Relaxed surfaces of RuNi2WRe2O11F (Amm2)

Miller indices refer to the conventional cell with roughly a = 8.7 Å, b = 6.8 Å, c = 6.6 Å. A slab's termination, or an adsorbate's site, needn't be the most stable one. Unless it was free, the lattice is the bulk crystal's, which may come from another functional.

A (010) slab (3 F, 6 Ni, 33 O, 6 Re, 3 Ru and 3 W atoms, net moment 9 μB), relaxed in RPBE:
54
Lattice="6.7187 0 0 0 8.7541 0 0 0 24.6709" pbc="T T F"
O 0.037 0 7.355
O 0.024 2.907 7.6
O 0.024 5.847 7.6
F 2.02 4.377 8.744
O 4.648 4.377 8.72
W 6.488 4.377 8.741
Re 0.038 1.308 8.829
O 4.845 1.365 8.839
Re 0.038 7.446 8.829
O 4.845 7.389 8.839
Ru 3.393 0 8.95
O 1.937 1.37 8.854
O 1.937 7.384 8.854
Ni 3.41 2.817 9.007
Ni 3.41 5.937 9.007
O 0.002 2.97 10.12
O 0.002 5.784 10.12
O 0.025 0 10.338
O 3.384 0 10.872
O 3.368 2.921 11.046
O 3.368 5.833 11.046
Ru 0.021 0 12.335
O 1.487 1.374 12.335
Re 3.383 1.37 12.335
O 5.275 1.38 12.335
Ni 0.032 2.837 12.335
O 1.336 4.377 12.335
W 3.14 4.377 12.335
F 5.293 4.377 12.335
Ni 0.032 5.917 12.335
O 1.487 7.38 12.335
Re 3.383 7.384 12.335
O 5.275 7.374 12.335
O 3.368 2.921 13.625
O 3.368 5.833 13.625
O 3.384 0 13.799
O 0.025 0 14.332
O 0.002 2.97 14.551
O 0.002 5.784 14.551
Ru 3.393 0 15.721
Ni 3.41 2.817 15.664
Ni 3.41 5.937 15.664
Re 0.038 1.308 15.842
O 1.937 1.37 15.817
O 4.845 1.365 15.832
Re 0.038 7.446 15.842
O 1.937 7.384 15.817
O 4.845 7.389 15.832
F 2.02 4.377 15.927
W 6.488 4.377 15.93
O 4.648 4.377 15.951
O 0.024 2.907 17.071
O 0.024 5.847 17.071
O 0.037 0 17.315

A (010) slab with H added as an adsorbate (3 F, 1 H, 6 Ni, 33 O, 6 Re, 3 Ru and 3 W atoms, net moment 8 μB), relaxed in RPBE with the first 36 atoms held:
55
Lattice="6.7187 0 0 0 8.7541 0 0 0 24.6709" pbc="T T F"
O 0.037 0 6.105
O 0.024 2.907 6.35
O 0.024 5.847 6.35
F 2.02 4.377 7.494
O 4.648 4.377 7.47
W 6.488 4.377 7.491
Re 0.038 1.308 7.579
O 1.937 1.37 7.604
O 4.845 1.365 7.589
Re 0.038 7.446 7.579
O 1.937 7.384 7.604
O 4.845 7.389 7.589
Ru 3.393 0 7.7
Ni 3.41 2.817 7.757
Ni 3.41 5.937 7.757
O 0.002 2.97 8.87
O 0.002 5.784 8.87
O 0.025 0 9.088
O 3.384 0 9.622
O 3.368 2.921 9.796
O 3.368 5.833 9.796
Ru 0.021 0 11.085
O 1.487 1.374 11.085
Re 3.383 1.37 11.085
O 5.275 1.38 11.085
Ni 0.032 2.837 11.085
O 1.336 4.377 11.085
W 3.14 4.377 11.085
F 5.293 4.377 11.085
Ni 0.032 5.917 11.085
O 1.487 7.38 11.085
Re 3.383 7.384 11.085
O 5.275 7.374 11.085
O 3.368 2.921 12.375
O 3.368 5.833 12.375
O 3.384 0 12.549
O 0.013 0 13.083
O 6.704 2.925 13.275
O 6.706 5.828 13.276
Ni 3.399 2.8 14.419
Ni 3.4 5.954 14.417
Ru 3.377 0 14.516
Re 0.029 1.34 14.565
O 1.93 1.359 14.618
F 1.985 4.376 14.633
W 6.478 4.377 14.646
Re 0.03 7.414 14.566
O 1.931 7.393 14.618
O 4.837 1.35 14.661
O 4.645 4.378 14.668
O 4.838 7.404 14.66
O 0.013 2.929 15.801
O 0.013 5.824 15.803
O 0.113 -0.001 16.201
H 6.006 8.752 16.72

A (010) slab with OH added as an adsorbate (3 F, 1 H, 6 Ni, 34 O, 6 Re, 3 Ru and 3 W atoms, net moment 10 μB), relaxed in RPBE with the first 36 atoms held:
56
Lattice="6.7187 0 0 0 8.7541 0 0 0 24.6709" pbc="T T F"
O 0.037 0 6.105
O 0.024 2.907 6.35
O 0.024 5.847 6.35
F 2.02 4.377 7.494
O 4.648 4.377 7.47
W 6.488 4.377 7.491
Re 0.038 1.308 7.579
O 1.937 1.37 7.604
O 4.845 1.365 7.589
Re 0.038 7.446 7.579
O 1.937 7.384 7.604
O 4.845 7.389 7.589
Ru 3.393 0 7.7
Ni 3.41 2.817 7.757
Ni 3.41 5.937 7.757
O 0.002 2.97 8.87
O 0.002 5.784 8.87
O 0.025 0 9.088
O 3.384 0 9.622
O 3.368 2.921 9.796
O 3.368 5.833 9.796
Ru 0.021 0 11.085
O 1.487 1.374 11.085
Re 3.383 1.37 11.085
O 5.275 1.38 11.085
Ni 0.032 2.837 11.085
O 1.336 4.377 11.085
W 3.14 4.377 11.085
F 5.293 4.377 11.085
Ni 0.032 5.917 11.085
O 1.487 7.38 11.085
Re 3.383 7.384 11.085
O 5.275 7.374 11.085
O 3.368 2.921 12.375
O 3.368 5.833 12.375
O 3.384 0 12.549
O 0.027 8.75 13.061
O 0 2.965 13.295
O 0.001 5.802 13.299
Ni 3.399 2.813 14.401
Ni 3.401 5.942 14.392
O 1.927 1.39 14.529
O 4.851 1.379 14.541
Ru 3.385 0.007 14.637
Re 0.032 1.314 14.558
Re 0.033 7.441 14.557
O 1.936 7.375 14.563
O 4.841 7.386 14.567
F 2.01 4.379 14.659
O 4.643 4.378 14.688
W 6.482 4.375 14.699
O 0.018 2.913 15.816
O 0.017 5.843 15.816
O 0.036 0.008 16.012
O 3.375 0.149 16.558
H 3.324 8.036 17
